Relaxed crystal structures

BSe (R-3m), relaxed in r2SCAN:
{"group": "R-3m", "cell": {"a": 3.262, "c": 22.292}, "sites": [["B", "6c", 0, 0, 0.0377], ["Se", "6c", 0, 0, 0.2544]]}
